Relaxed structures: P-31m Ta2N(10-10) on Fm-3m Cu(100)

1 cell of Ta2N(10-10) on 4 of Cu(100), with [1-210] along [011]; the film is strained by +2.5% and −4.4% in the plane and +0.8% along its normal. The learned potential PET-MAD placed the film on the substrate, for up to three pairs of terminations. DFT then relaxed up to 6 Å on each side of the interface, with the rest of the substrate held and the rest of the film rigid, and the same atoms of each slab alone.

The interface (28 Cu, 9 N and 18 Ta atoms), relaxed in r2SCAN+rVV10:
55
Lattice="5.0479 0 0 0 5.0479 0 0 0 38.4" pbc="T T F"
Cu 0 2.523 6.795
Cu 2.524 2.523 6.795
Cu 0 5.047 6.795
Cu 2.524 5.047 6.795
Cu 1.261 1.261 8.513
Cu 3.785 1.261 8.513
Cu 1.261 3.784 8.513
Cu 3.785 3.784 8.513
Cu 0.001 0.001 10.291
Cu 2.525 0.001 10.291
Cu 0.001 2.525 10.291
Cu 2.525 2.525 10.291
Cu 1.262 1.262 12.045
Cu 3.786 1.262 12.045
Cu 1.262 3.786 12.045
Cu 3.786 3.786 12.045
Cu 0 0 13.829
Cu 2.523 0 13.789
Cu 0 2.524 13.832
Cu 2.523 2.524 13.798
Cu 3.756 1.246 15.577
Cu 1.297 1.253 15.588
Cu 1.29 3.802 15.577
Cu 3.749 3.795 15.588
Cu 5.045 2.523 17.218
Cu 0.001 5.047 17.338
Cu 2.521 2.525 17.405
Cu 2.525 0.001 17.488
Ta 0.86 1.392 19.441
N 2.52 2.524 19.442
Ta 4.18 3.656 19.44
N 5.044 0 20.83
Ta 3.355 1.253 20.918
Ta 1.685 3.796 20.918
Ta 0.837 1.228 22.436
Ta 4.203 3.821 22.436
N 2.52 2.524 22.475
Ta 3.366 1.234 23.978
N 5.045 2.524 23.96
Ta 1.675 3.815 23.977
N 2.523 0.001 25.522
Ta 0.851 1.278 25.524
Ta 4.19 3.771 25.522
Ta 1.681 3.815 27.048
Ta 3.36 1.233 27.053
N 5.046 2.526 27.076
Ta 0.825 1.227 28.597
N 2.521 2.525 28.571
Ta 4.218 3.82 28.598
Ta 3.378 1.258 30.116
Ta 1.667 3.784 30.116
N 0.001 5.047 30.191
Ta 0.881 1.434 31.529
Ta 4.163 3.62 31.532
N 2.524 2.524 31.684

The strained slab of P-31m Ta2N(10-10) alone (9 N and 18 Ta atoms), relaxed in r2SCAN+rVV10:
27
Lattice="5.0479 0 0 0 5.0479 0 0 0 25.6" pbc="T T F"
N 2.515 2.526 6.614
Ta 0.911 1.409 6.797
Ta 4.118 3.644 6.797
N 5.039 0.002 8.105
Ta 3.359 1.272 8.168
Ta 1.671 3.78 8.168
Ta 0.825 1.239 9.694
Ta 4.205 3.812 9.693
N 2.515 2.526 9.759
Ta 3.361 1.231 11.247
N 5.04 2.526 11.234
Ta 1.67 3.822 11.247
N 2.518 0.003 12.798
Ta 0.846 1.28 12.801
Ta 4.185 3.773 12.798
Ta 3.356 1.235 14.329
Ta 1.677 3.817 14.324
N 5.041 2.528 14.352
N 2.517 2.527 15.847
Ta 0.821 1.229 15.873
Ta 4.213 3.821 15.875
Ta 3.374 1.26 17.392
Ta 1.662 3.786 17.392
N 5.044 0.001 17.467
Ta 0.877 1.436 18.805
Ta 4.159 3.622 18.808
N 2.52 2.526 18.96
